Relaxed structures from a DFT study of C on N's site next to a vacancy of N in AlN (P63mc)

They can include metastable forms and reference structures, such as a clean host or a free molecule. Learned potentials proposed many of the starting structures, and made any amorphous part.

A periodic cell (Al150CN148, charge +2), relaxed in r2SCAN:
299
Lattice="15.5355 0 0 -7.7677 13.4541 0 0 0 14.9367" pbc="T T T"
Al 12.43 1.792 -0.001
Al -1.559 9.869 0.001
N 0.004 1.78 1.895
N 3.107 1.795 1.897
N 6.217 1.771 1.888
N 9.322 1.789 1.899
N 12.432 1.791 1.9
N 4.679 4.439 1.851
N -1.544 4.487 1.906
N 1.561 4.477 1.896
N 7.768 4.484 1.896
N 10.878 4.485 1.899
N -3.112 7.184 1.894
N 0.001 7.18 1.899
N 6.263 7.181 1.851
N 9.342 7.183 1.888
N -4.659 9.869 1.897
N -1.547 9.862 1.904
N 1.549 9.862 1.899
N 4.671 9.862 1.896
N 7.766 9.864 1.897
N 3.109 12.547 1.906
N -6.211 12.555 1.896
N -3.109 12.553 1.897
N -0.011 12.556 1.894
N 6.227 12.56 1.895
Al 1.56 0.887 2.492
Al 4.659 0.887 2.489
Al 7.769 0.894 2.49
Al 10.876 0.903 2.493
Al 13.983 0.895 2.492
Al -0.024 3.539 2.496
Al 6.245 3.535 2.489
Al 3.124 3.572 2.509
Al 9.328 3.583 2.49
Al 12.423 3.583 2.493
Al -1.608 6.276 2.496
Al 7.828 6.277 2.489
Al 10.877 6.278 2.49
Al -3.114 8.977 2.492
Al -0.014 8.977 2.52
Al 6.235 8.962 2.509
Al 9.328 8.975 2.489
Al -4.661 11.66 2.49
Al -1.564 11.661 2.492
Al 1.528 11.708 2.496
Al 4.69 11.705 2.496
Al 7.779 11.659 2.492
Al 4.981 6.093 2.571
Al 1.239 6.09 2.651
Al 3.113 9.335 2.651
N 1.548 0.891 4.388
N 4.658 0.892 4.387
N 7.767 0.895 4.387
N 10.873 0.896 4.389
N 13.98 0.898 4.388
N 0.002 3.592 4.39
N 3.085 3.56 4.397
N 6.211 3.57 4.383
N 9.317 3.589 4.386
N 12.427 3.588 4.389
N -1.562 6.283 4.39
N 1.495 6.285 4.434
C 4.609 6.308 4.37
N 7.781 6.29 4.383
N 10.876 6.279 4.387
N -3.11 8.97 4.39
N -0.01 8.974 4.411
N 3.072 9.015 4.434
N 6.227 9.002 4.397
N 9.324 8.973 4.387
N -4.662 11.66 4.389
N -1.556 11.661 4.39
N 1.544 11.664 4.39
N 4.657 11.655 4.39
N 7.769 11.667 4.388
Al -0.001 1.786 4.985
Al 3.102 1.773 4.986
Al 6.212 1.785 4.984
Al 9.318 1.797 4.98
Al 12.426 1.795 4.982
Al -1.562 4.483 4.987
Al 1.558 4.457 5.029
Al 4.639 4.464 4.994
Al 7.759 4.489 4.976
Al 10.87 4.485 4.98
Al -3.122 7.181 4.988
Al -0.051 7.198 5.04
Al 3.07 7.196 5.015
Al 6.221 7.204 4.994
Al 9.327 7.181 4.984
Al -4.663 9.87 4.983
Al -1.574 9.877 4.992
Al 1.508 9.898 5.04
Al 4.686 9.876 5.029
Al 7.782 9.88 4.986
Al -6.214 12.556 4.983
Al -3.112 12.556 4.983
Al -0.012 12.567 4.988
Al 3.104 12.564 4.987
Al 6.22 12.56 4.985
N -0.003 1.796 6.88
N 3.102 1.79 6.883
N 6.211 1.791 6.88
N 9.319 1.794 6.878
N 12.426 1.794 6.879
N -1.557 4.486 6.882
N 1.549 4.491 6.911
N 4.654 4.478 6.903
N 7.764 4.486 6.874
N 10.873 4.486 6.878
N -3.111 7.177 6.883
N -0.013 7.179 6.919
N 3.073 7.195 6.921
N 6.216 7.184 6.903
N 9.321 7.178 6.88
N -4.663 9.868 6.88
N -1.56 9.869 6.887
N 1.543 9.875 6.919
N 4.652 9.866 6.911
N 7.768 9.871 6.883
N -6.217 12.558 6.881
N -3.11 12.557 6.88
N -0.004 12.559 6.883
N 3.103 12.558 6.882
N 6.211 12.557 6.88
Al 1.55 0.894 7.473
Al 4.659 0.895 7.471
Al 7.766 0.901 7.471
Al 10.872 0.902 7.471
Al 13.978 0.898 7.471
Al -0.012 3.583 7.48
Al 3.106 3.577 7.482
Al 6.217 3.585 7.468
Al 9.319 3.589 7.465
Al 12.422 3.587 7.471
Al -1.572 6.273 7.487
Al 1.543 6.284 7.512
Al 4.649 6.285 7.459
Al 7.771 6.277 7.468
Al 10.87 6.277 7.471
Al -3.115 8.971 7.476
Al -0.018 8.979 7.497
Al 3.097 8.975 7.512
Al 6.223 8.974 7.482
Al 9.321 8.971 7.471
Al -4.663 11.661 7.471
Al -1.56 11.665 7.476
Al 1.548 11.678 7.486
Al 4.658 11.672 7.48
Al 7.768 11.664 7.473
N 1.55 0.896 9.371
N 4.66 0.895 9.369
N 7.769 0.897 9.369
N 10.874 0.898 9.37
N 13.979 0.898 9.37
N -0.009 3.584 9.374
N 3.102 3.58 9.376
N 6.219 3.584 9.366
N 9.323 3.586 9.365
N 12.426 3.587 9.37
N -1.563 6.274 9.38
N 1.553 6.282 9.426
N 4.649 6.284 9.398
N 7.773 6.275 9.366
N 10.874 6.277 9.369
N -3.11 8.969 9.374
N -0.009 8.974 9.387
N 3.103 8.968 9.426
N 6.218 8.976 9.376
N 9.322 8.97 9.369
N -4.662 11.66 9.37
N -1.555 11.662 9.374
N 1.552 11.669 9.379
N 4.658 11.669 9.374
N 7.766 11.663 9.371
Al 4.664 4.468 9.937
Al 6.23 7.18 9.937
Al -0.004 1.788 9.96
Al 3.106 1.783 9.958
Al 6.215 1.789 9.953
Al 9.321 1.795 9.956
Al 12.426 1.794 9.959
Al -1.562 4.48 9.965
Al 1.547 4.463 9.953
Al 7.773 4.481 9.951
Al 10.873 4.483 9.956
Al -3.116 7.177 9.962
Al -0.024 7.182 9.96
Al 3.108 7.175 9.992
Al 9.325 7.177 9.953
Al -4.663 9.868 9.959
Al -1.567 9.873 9.966
Al 1.535 9.883 9.96
Al 4.676 9.882 9.953
Al 7.776 9.872 9.958
Al -6.214 12.556 9.958
Al -3.111 12.557 9.959
Al -0.006 12.564 9.962
Al 3.106 12.565 9.965
Al 6.217 12.562 9.96
N 4.668 4.457 11.841
N 6.241 7.182 11.841
N -0.001 1.787 11.861
N 3.107 1.785 11.857
N 6.216 1.783 11.853
N 9.323 1.792 11.858
N 12.429 1.793 11.861
N -1.554 4.483 11.867
N 1.546 4.458 11.852
N 7.773 4.481 11.851
N 10.876 4.483 11.858
N -3.112 7.178 11.862
N -0.026 7.183 11.859
N 9.331 7.178 11.853
N -4.66 9.868 11.858
N -1.559 9.869 11.865
N 1.533 9.884 11.859
N 4.68 9.885 11.852
N 7.775 9.87 11.857
N -6.213 12.556 11.857
N -3.109 12.555 11.858
N -0.005 12.559 11.862
N 3.108 12.557 11.867
N 6.219 12.56 11.861
N 3.109 7.174 12.02
Al 1.554 0.89 12.445
Al 4.662 0.89 12.443
Al 7.77 0.897 12.444
Al 10.875 0.901 12.449
Al 13.981 0.897 12.447
Al -0.013 3.568 12.449
Al 3.108 3.569 12.434
Al 6.232 3.567 12.432
Al 9.326 3.584 12.444
Al 12.424 3.584 12.449
Al 1.468 6.227 12.385
Al 4.752 6.225 12.378
Al 7.794 6.272 12.432
Al 10.875 6.276 12.444
Al -3.113 8.972 12.448
Al -0.016 8.978 12.448
Al 6.231 8.977 12.435
Al 9.327 8.971 12.443
Al 3.108 9.068 12.385
Al -4.661 11.66 12.445
Al -1.559 11.663 12.448
Al 4.671 11.68 12.449
Al 7.774 11.662 12.445
Al -1.576 6.275 12.45
Al 1.545 11.681 12.45
Al 3.116 7.17 14.22
N 1.555 0.895 14.346
N 4.662 0.895 14.344
N 7.773 0.893 14.343
N 13.982 0.896 14.347
N 3.107 3.587 14.337
N 6.226 3.578 14.331
N 9.327 3.584 14.346
N 1.534 6.263 14.322
N 4.694 6.258 14.312
N 7.781 6.272 14.331
N 10.88 6.275 14.343
N -3.105 8.97 14.349
N 3.11 8.993 14.322
N 6.214 8.969 14.337
N 9.323 8.969 14.344
N -4.66 11.659 14.345
N -1.553 11.657 14.349
N 7.77 11.658 14.346
N 10.877 0.894 14.351
N 0.004 3.586 14.354
N 12.432 3.586 14.351
N -1.55 6.278 14.355
N 0.005 8.966 14.354
N 1.555 11.656 14.355
N 4.663 11.657 14.354
Al 0.002 1.784 14.93
Al 3.109 1.785 14.933
Al 6.218 1.783 14.925
Al 9.323 1.792 14.934
Al -1.555 4.481 14.934
Al 1.56 4.471 14.92
Al 4.671 4.457 14.902
Al 7.776 4.479 14.925
Al 10.877 4.483 14.934
Al -3.112 7.178 14.929
Al -0.005 7.179 14.923
Al 6.243 7.179 14.902
Al 9.332 7.176 14.925
Al -4.66 9.869 14.934
Al 1.548 9.868 14.923
Al 4.675 9.867 14.92
Al 7.776 9.868 14.932
Al -6.21 12.554 14.934
Al -3.109 12.555 14.934
Al -0.006 12.559 14.929
Al 3.109 12.559 14.934
Al 6.223 12.559 14.93

A periodic cell (Al150CN148, charge +1, net moment 1 μB), relaxed in r2SCAN:
299
Lattice="15.5355 0 0 -7.7677 13.4541 0 0 0 14.9367" pbc="T T T"
Al 0.003 1.792 0.007
Al 3.108 1.794 0.003
Al 6.211 1.794 0.004
Al 9.317 1.798 0
Al 12.426 1.797 0.009
Al -1.558 4.484 0.009
Al 1.556 4.488 0.005
Al 4.66 4.487 0.003
Al 10.872 4.485 0.006
Al -3.113 7.176 0
Al 0.002 7.178 0.006
Al 3.107 7.177 0.003
Al 6.212 7.176 0.005
Al -4.663 9.868 0.004
Al -1.555 9.867 0.004
Al 1.552 9.866 0.002
Al 4.659 9.865 0.003
Al 7.765 9.865 0.003
Al -6.215 12.556 0.003
Al -3.109 12.558 0.002
Al -0.002 12.557 0.004
Al 3.105 12.554 0.006
Al 6.212 12.552 0.005
N 0.002 1.792 1.9
N 3.107 1.794 1.9
N 6.214 1.794 1.9
N 9.321 1.796 1.897
N 12.429 1.795 1.909
N -1.555 4.483 1.909
N 1.556 4.486 1.9
N 4.661 4.486 1.901
N 7.77 4.484 1.896
N 10.879 4.481 1.904
N -3.11 7.174 1.897
N 0 7.176 1.902
N 3.106 7.176 1.901
N 6.215 7.175 1.903
N 9.323 7.173 1.897
N -4.661 9.866 1.9
N -1.554 9.865 1.901
N 1.553 9.866 1.901
N 4.66 9.866 1.901
N 7.767 9.864 1.901
N -6.215 12.556 1.9
N -3.108 12.557 1.9
N 0 12.557 1.901
N 3.107 12.557 1.902
N 6.214 12.554 1.9
Al 1.559 0.894 2.489
Al 4.662 0.896 2.49
Al 7.766 0.897 2.49
Al 10.868 0.895 2.488
Al 13.988 0.891 2.484
Al 0.008 3.585 2.484
Al 3.111 3.587 2.489
Al 6.216 3.588 2.49
Al 9.32 3.589 2.495
Al 12.428 3.588 2.503
Al -1.556 6.285 2.488
Al 1.555 6.28 2.492
Al 4.661 6.279 2.492
Al 7.769 6.277 2.492
Al 10.873 6.279 2.495
Al -3.109 8.97 2.49
Al -0.001 8.971 2.491
Al 3.106 8.969 2.491
Al 6.214 8.968 2.492
Al 9.322 8.967 2.49
Al -4.66 11.659 2.49
Al -1.555 11.66 2.489
Al 1.551 11.659 2.491
Al 4.66 11.657 2.492
Al 7.77 11.656 2.489
N 1.559 0.893 4.389
N 4.661 0.896 4.389
N 7.766 0.896 4.388
N 10.869 0.892 4.39
N 13.995 0.885 4.383
N 0.016 3.582 4.383
N 3.112 3.586 4.388
N 6.214 3.586 4.388
N 9.319 3.585 4.39
N 12.445 3.578 4.417
N -1.552 6.285 4.39
N 1.554 6.279 4.392
N 4.661 6.279 4.391
N 7.77 6.277 4.394
N 10.875 6.281 4.39
N -3.107 8.971 4.388
N 0 8.971 4.391
N 3.106 8.969 4.391
N 6.214 8.968 4.391
N 9.322 8.969 4.388
N -4.66 11.66 4.389
N -1.555 11.66 4.388
N 1.552 11.659 4.391
N 4.66 11.659 4.392
N 7.771 11.657 4.388
Al 12.435 1.759 4.942
Al -1.521 4.495 4.942
Al 0.01 1.787 4.97
Al 3.112 1.792 4.976
Al 6.213 1.794 4.978
Al 9.313 1.795 4.985
Al 1.566 4.486 4.975
Al 4.664 4.485 4.977
Al 7.765 4.483 4.987
Al 10.864 4.49 5.011
Al -3.112 7.181 4.985
Al 0.004 7.181 4.979
Al 3.11 7.176 4.979
Al 6.216 7.174 4.981
Al 9.321 7.178 4.987
Al -4.661 9.867 4.978
Al -1.555 9.869 4.977
Al 1.553 9.866 4.978
Al 4.661 9.863 4.979
Al 7.769 9.863 4.977
Al 6.219 12.545 4.975
Al -6.211 12.553 4.976
Al -3.107 12.557 4.977
Al -0.004 12.557 4.977
Al 3.104 12.55 4.979
N 12.457 1.746 6.866
N 0.008 1.788 6.877
N 3.107 1.793 6.879
N 6.206 1.79 6.881
N 9.298 1.765 6.885
N -1.499 4.483 6.866
N 1.564 4.485 6.878
N 4.652 4.486 6.877
N 7.733 4.48 6.885
N -3.094 7.21 6.885
N -0.001 7.175 6.882
N 3.105 7.177 6.88
N 6.212 7.176 6.882
N 9.308 7.207 6.885
N -4.662 9.874 6.881
N -1.551 9.875 6.878
N 1.553 9.866 6.879
N 4.658 9.866 6.88
N 7.762 9.873 6.877
N -0.006 12.55 6.878
N 6.219 12.547 6.878
N -6.214 12.557 6.879
N -3.109 12.558 6.879
N 3.106 12.558 6.882
C 10.868 4.488 7.001
Al 12.465 3.566 7.153
Al 10.862 0.901 7.449
Al -1.563 6.287 7.449
Al 1.563 0.891 7.465
Al 4.658 0.894 7.467
Al 7.751 0.882 7.469
Al 14.006 0.875 7.451
Al 0.03 3.577 7.451
Al 3.112 3.585 7.464
Al 6.196 3.585 7.467
Al 9.275 3.561 7.484
Al 1.555 6.28 7.462
Al 4.66 6.279 7.466
Al 7.771 6.276 7.466
Al 10.874 6.331 7.484
Al -3.103 8.99 7.469
Al -0.003 8.974 7.462
Al 3.105 8.97 7.466
Al 6.213 8.969 7.466
Al 9.314 8.986 7.467
Al -4.66 11.663 7.467
Al -1.557 11.662 7.467
Al 1.547 11.659 7.462
Al 4.659 11.657 7.462
Al 7.772 11.656 7.464
N 1.55 0.898 9.368
N 4.655 0.895 9.369
N 7.756 0.889 9.372
N 10.866 0.907 9.361
N 13.988 0.898 9.361
N 0.002 3.581 9.361
N 3.102 3.584 9.367
N 6.191 3.583 9.371
N 9.255 3.564 9.401
N -1.567 6.281 9.361
N 1.546 6.277 9.368
N 4.654 6.279 9.369
N 7.763 6.281 9.374
N 10.862 6.347 9.401
N -3.106 8.982 9.372
N -0.006 8.975 9.366
N 3.102 8.972 9.368
N 6.21 8.974 9.369
N 9.313 8.991 9.371
N -4.662 11.665 9.369
N -1.558 11.662 9.369
N 1.546 11.662 9.366
N 4.658 11.667 9.368
N 7.768 11.666 9.367
Al 10.715 4.576 9.891
Al 12.427 1.623 10.011
Al 0.012 1.787 9.967
Al 3.108 1.791 9.959
Al 6.204 1.791 9.96
Al 9.293 1.783 9.974
Al 1.578 4.49 9.961
Al 4.651 4.487 9.961
Al 7.718 4.491 9.972
Al -1.407 4.57 10.011
Al -3.112 7.204 9.974
Al 0.01 7.197 9.956
Al 3.106 7.179 9.957
Al 6.205 7.18 9.957
Al 9.29 7.214 9.972
Al -4.664 9.876 9.96
Al -1.556 9.876 9.961
Al 1.551 9.867 9.957
Al 4.656 9.864 9.957
Al 7.76 9.873 9.961
Al 3.093 12.537 9.956
Al 6.221 12.533 9.961
Al -6.212 12.557 9.959
Al -3.11 12.558 9.96
Al -0.01 12.554 9.961
N 10.881 4.48 11.785
N -0.003 1.795 11.86
N 3.104 1.795 11.858
N 6.211 1.795 11.86
N 9.318 1.786 11.865
N 12.428 1.796 11.852
N -1.556 4.484 11.852
N 1.546 4.484 11.856
N 4.654 4.487 11.859
N 7.757 4.49 11.866
N -3.103 7.181 11.865
N -0.005 7.174 11.853
N 3.102 7.177 11.856
N 6.207 7.179 11.857
N 9.311 7.181 11.866
N -4.664 9.868 11.86
N -1.555 9.868 11.86
N 1.551 9.867 11.856
N 4.656 9.87 11.856
N 7.762 9.87 11.86
N -6.218 12.559 11.858
N -3.11 12.558 11.859
N -0.003 12.556 11.86
N 3.105 12.562 11.853
N 6.211 12.563 11.856
Al 9.311 3.585 12.433
Al 12.416 3.594 12.437
Al 4.656 6.281 12.45
Al 10.872 6.288 12.433
Al 3.104 8.971 12.449
Al 6.209 8.971 12.45
Al 1.559 0.893 12.452
Al 4.658 0.896 12.45
Al 7.757 0.893 12.454
Al 10.855 0.889 12.465
Al 13.996 0.89 12.466
Al 0.012 3.578 12.466
Al 3.107 3.587 12.452
Al 6.205 3.587 12.455
Al -1.557 6.299 12.465
Al 1.553 6.282 12.451
Al 7.757 6.284 12.455
Al -3.11 8.98 12.454
Al -0.002 8.974 12.45
Al 9.317 8.976 12.455
Al -4.662 11.662 12.45
Al -1.557 11.662 12.452
Al 1.548 11.659 12.45
Al 4.657 11.658 12.451
Al 7.768 11.66 12.452
N 1.551 0.898 14.348
N 4.659 0.897 14.348
N 7.767 0.898 14.35
N 3.104 3.588 14.348
N 9.327 3.592 14.332
N 12.425 3.589 14.33
N 1.551 6.279 14.347
N 4.658 6.28 14.348
N 7.764 6.28 14.35
N 10.874 6.271 14.332
N -3.109 8.969 14.35
N -0.002 8.968 14.347
N 3.105 8.97 14.347
N 6.211 8.97 14.348
N -4.662 11.661 14.348
N -1.555 11.66 14.349
N 1.553 11.661 14.347
N 4.658 11.661 14.347
N 7.765 11.662 14.348
N 10.877 0.899 14.352
N 13.978 0.9 14.353
N -0.005 3.589 14.353
N 6.212 3.588 14.35
N -1.554 6.275 14.351
N 9.32 8.97 14.35
Al 7.767 4.486 14.935
Al 9.319 7.175 14.935

A periodic cell (Al150CN148), relaxed in r2SCAN:
299
Lattice="15.5355 0 0 -7.7677 13.4541 0 0 0 14.9367" pbc="T T T"
Al 0 1.794 0.002
Al 3.107 1.794 0.002
Al 6.213 1.794 0.002
Al 12.427 1.796 0
Al -1.557 4.484 0
Al 1.553 4.486 0.002
Al 4.661 4.486 0.002
Al -0.001 7.175 0.003
Al 3.107 7.176 0.002
Al 6.213 7.176 0.003
Al -4.662 9.866 0.002
Al -1.554 9.866 0.002
Al 1.553 9.866 0.002
Al 4.66 9.866 0.002
Al 7.767 9.866 0.002
Al -6.214 12.556 0.002
Al -3.107 12.557 0.002
Al 0 12.557 0.002
Al 3.107 12.558 0.003
Al 6.213 12.557 0.002
N 0 1.793 1.9
N 3.107 1.794 1.901
N 6.214 1.794 1.9
N 9.322 1.794 1.892
N 12.429 1.793 1.897
N -1.553 4.484 1.897
N 1.554 4.485 1.9
N 4.661 4.485 1.901
N 7.768 4.485 1.892
N 10.876 4.484 1.89
N -3.107 7.174 1.892
N -0.001 7.175 1.902
N 3.106 7.175 1.902
N 6.214 7.175 1.902
N 9.321 7.175 1.892
N -4.661 9.866 1.9
N -1.553 9.866 1.901
N 1.553 9.866 1.901
N 4.66 9.867 1.902
N 7.767 9.866 1.901
N -6.214 12.557 1.901
N -3.107 12.557 1.901
N 0 12.557 1.901
N 3.107 12.558 1.902
N 6.214 12.556 1.9
Al 1.555 0.896 2.49
Al 4.662 0.897 2.491
Al 7.769 0.899 2.489
Al 10.872 0.899 2.49
Al 13.982 0.896 2.488
Al 0.001 3.588 2.488
Al 3.109 3.588 2.49
Al 6.217 3.589 2.49
Al 9.322 3.589 2.489
Al 12.427 3.588 2.49
Al -1.557 6.279 2.49
Al 1.553 6.279 2.492
Al 4.662 6.278 2.492
Al 7.771 6.276 2.491
Al 10.874 6.277 2.489
Al -3.108 8.967 2.489
Al -0.001 8.969 2.492
Al 3.107 8.969 2.492
Al 6.215 8.968 2.492
Al 9.322 8.966 2.49
Al -4.66 11.659 2.491
Al -1.554 11.66 2.49
Al 1.553 11.661 2.492
Al 4.66 11.66 2.492
Al 7.768 11.658 2.49
N 1.556 0.895 4.389
N 4.661 0.896 4.39
N 7.766 0.895 4.387
N 10.875 0.898 4.393
N 13.987 0.892 4.388
N 0.006 3.585 4.388
N 3.109 3.587 4.389
N 6.213 3.587 4.388
N 9.316 3.584 4.376
N 12.442 3.58 4.382
N -1.555 6.278 4.393
N 1.553 6.279 4.392
N 4.661 6.279 4.392
N 7.77 6.277 4.391
N 10.875 6.285 4.376
N -3.107 8.971 4.387
N 0 8.969 4.392
N 3.107 8.969 4.391
N 6.214 8.969 4.392
N 9.321 8.97 4.388
N -4.66 11.66 4.39
N -1.554 11.66 4.389
N 1.554 11.66 4.392
N 4.66 11.66 4.392
N 7.769 11.659 4.389
Al 0.004 1.791 4.975
Al 3.11 1.793 4.978
Al 6.215 1.794 4.979
Al 9.317 1.801 4.985
Al 12.432 1.789 4.967
Al -1.548 4.483 4.967
Al 1.558 4.484 4.978
Al 4.663 4.484 4.979
Al 7.772 4.481 4.986
Al 10.874 4.485 5.016
Al -3.115 7.175 4.985
Al -0.002 7.175 4.982
Al 3.108 7.175 4.98
Al 6.218 7.173 4.982
Al 9.327 7.173 4.986
Al -4.661 9.865 4.979
Al -1.555 9.867 4.979
Al 1.553 9.866 4.981
Al 4.661 9.865 4.98
Al 7.769 9.864 4.979
Al -6.213 12.555 4.978
Al -3.107 12.557 4.979
Al -0.001 12.558 4.979
Al 3.106 12.558 4.982
Al 6.217 12.553 4.978
N 0.01 1.788 6.878
N 3.108 1.793 6.88
N 6.207 1.79 6.881
N 9.298 1.766 6.882
N 12.456 1.762 6.885
N -1.512 4.476 6.885
N 1.562 4.484 6.88
N 4.652 4.485 6.88
N 7.734 4.479 6.884
N -3.095 7.209 6.882
N -0.002 7.173 6.883
N 3.106 7.176 6.881
N 6.213 7.176 6.882
N 9.309 7.207 6.884
N -4.661 9.874 6.881
N -1.55 9.874 6.879
N 1.553 9.866 6.881
N 4.659 9.867 6.881
N 7.763 9.873 6.88
N -6.213 12.557 6.88
N -3.108 12.557 6.88
N -0.005 12.55 6.879
N 3.108 12.56 6.883
N 6.219 12.55 6.88
C 10.874 4.485 6.962
Al 12.45 3.575 7.344
Al 1.561 0.892 7.467
Al 4.659 0.895 7.469
Al 7.756 0.886 7.47
Al 10.867 0.908 7.459
Al 14.001 0.882 7.464
Al 0.022 3.578 7.464
Al 3.109 3.586 7.468
Al 6.201 3.585 7.47
Al 9.297 3.573 7.48
Al -1.567 6.28 7.459
Al 1.553 6.278 7.466
Al 4.661 6.278 7.467
Al 7.776 6.274 7.465
Al 10.875 6.307 7.48
Al -3.104 8.984 7.47
Al -0.003 8.97 7.466
Al 3.106 8.97 7.468
Al 6.215 8.969 7.467
Al 9.317 8.982 7.47
Al -4.66 11.662 7.469
Al -1.555 11.661 7.469
Al 1.552 11.662 7.466
Al 4.66 11.661 7.466
Al 7.77 11.659 7.468
N 1.554 0.896 9.369
N 4.658 0.896 9.37
N 7.76 0.89 9.373
N 10.88 0.917 9.366
N 13.986 0.903 9.368
N -0.003 3.581 9.368
N 3.101 3.586 9.37
N 6.201 3.585 9.373
N 9.285 3.566 9.4
N -1.569 6.264 9.366
N 1.549 6.276 9.369
N 4.656 6.279 9.369
N 7.766 6.279 9.372
N 10.875 6.321 9.4
N -3.105 8.979 9.373
N -0.004 8.967 9.369
N 3.105 8.97 9.369
N 6.212 8.973 9.369
N 9.317 8.982 9.373
N -4.661 11.663 9.37
N -1.555 11.661 9.37
N 1.554 11.664 9.369
N 4.66 11.665 9.369
N 7.766 11.666 9.37
Al 10.83 4.511 9.874
Al 0.008 1.789 9.963
Al 3.108 1.793 9.96
Al 6.21 1.792 9.96
Al 9.307 1.787 9.968
Al 12.437 1.777 9.964
Al -1.535 4.486 9.964
Al 1.557 4.487 9.961
Al 4.654 4.486 9.96
Al 7.748 4.487 9.966
Al -3.108 7.191 9.968
Al -0.002 7.174 9.955
Al 3.105 7.177 9.957
Al 6.211 7.177 9.956
Al 9.309 7.191 9.966
Al -4.662 9.87 9.96
Al -1.554 9.871 9.961
Al 1.552 9.867 9.957
Al 4.658 9.867 9.957
Al 7.764 9.871 9.96
Al -6.213 12.557 9.96
Al -3.108 12.557 9.96
Al -0.004 12.555 9.961
Al 3.108 12.559 9.955
Al 6.214 12.553 9.961
N 12.43 1.798 11.849
N -1.557 4.481 11.849
N 10.881 4.481 11.802
N 0.001 1.793 11.859
N 3.106 1.794 11.86
N 6.212 1.794 11.86
N 9.319 1.786 11.863
N 1.55 4.484 11.859
N 4.656 4.486 11.86
N 7.76 4.489 11.864
N -3.101 7.181 11.863
N -0.002 7.174 11.854
N 3.104 7.176 11.858
N 6.209 7.178 11.857
N 9.313 7.18 11.864
N -4.662 9.868 11.86
N -1.553 9.868 11.86
N 1.552 9.867 11.857
N 4.658 9.869 11.858
N 7.764 9.869 11.86
N -6.215 12.558 11.86
N -3.108 12.557 11.86
N -0.001 12.556 11.86
N 3.107 12.56 11.854
N 6.212 12.56 11.859
Al 4.66 0.897 12.45
Al 10.869 0.895 12.449
Al 9.321 3.588 12.425
Al 12.419 3.593 12.434
Al -1.555 6.284 12.449
Al 1.552 6.28 12.449
Al 4.658 6.28 12.448
Al 10.874 6.279 12.425
Al -0.001 8.97 12.448
Al 3.106 8.97 12.448
Al 6.211 8.97 12.448
Al -4.661 11.661 12.45
Al 1.552 11.66 12.448
Al 4.659 11.66 12.449
Al 1.556 0.895 12.451
Al 7.763 0.895 12.451
Al 13.986 0.896 12.451
Al 0.003 3.584 12.451
Al 3.106 3.588 12.45
Al 6.21 3.588 12.45
Al 7.762 6.282 12.45
Al -3.108 8.974 12.451
Al 9.319 8.973 12.45
Al -1.554 11.66 12.451
Al 7.767 11.661 12.45
N 1.553 0.897 14.349
N 4.659 0.897 14.349
N 7.767 0.897 14.348
N 10.877 0.897 14.344
N 13.98 0.898 14.346
N -0.002 3.588 14.346
N 3.105 3.588 14.349
N 6.212 3.587 14.348
N 9.325 3.59 14.329
N 12.426 3.589 14.333
N -1.553 6.276 14.344
N 1.552 6.279 14.347
N 4.659 6.279 14.348
N 7.764 6.28 14.346
N 10.874 6.274 14.329
N -3.108 8.97 14.348
N 0 8.968 14.347
N 3.106 8.97 14.348
N 6.212 8.97 14.348
N 9.32 8.971 14.348
N -4.661 11.661 14.349
N -1.554 11.66 14.349
N 1.554 11.661 14.347
N 4.659 11.661 14.347
N 7.766 11.661 14.349
Al 9.321 1.797 14.93
Al 7.769 4.485 14.93
Al 10.873 4.485 14.932
Al -3.11 7.174 14.93
Al 9.321 7.174 14.93
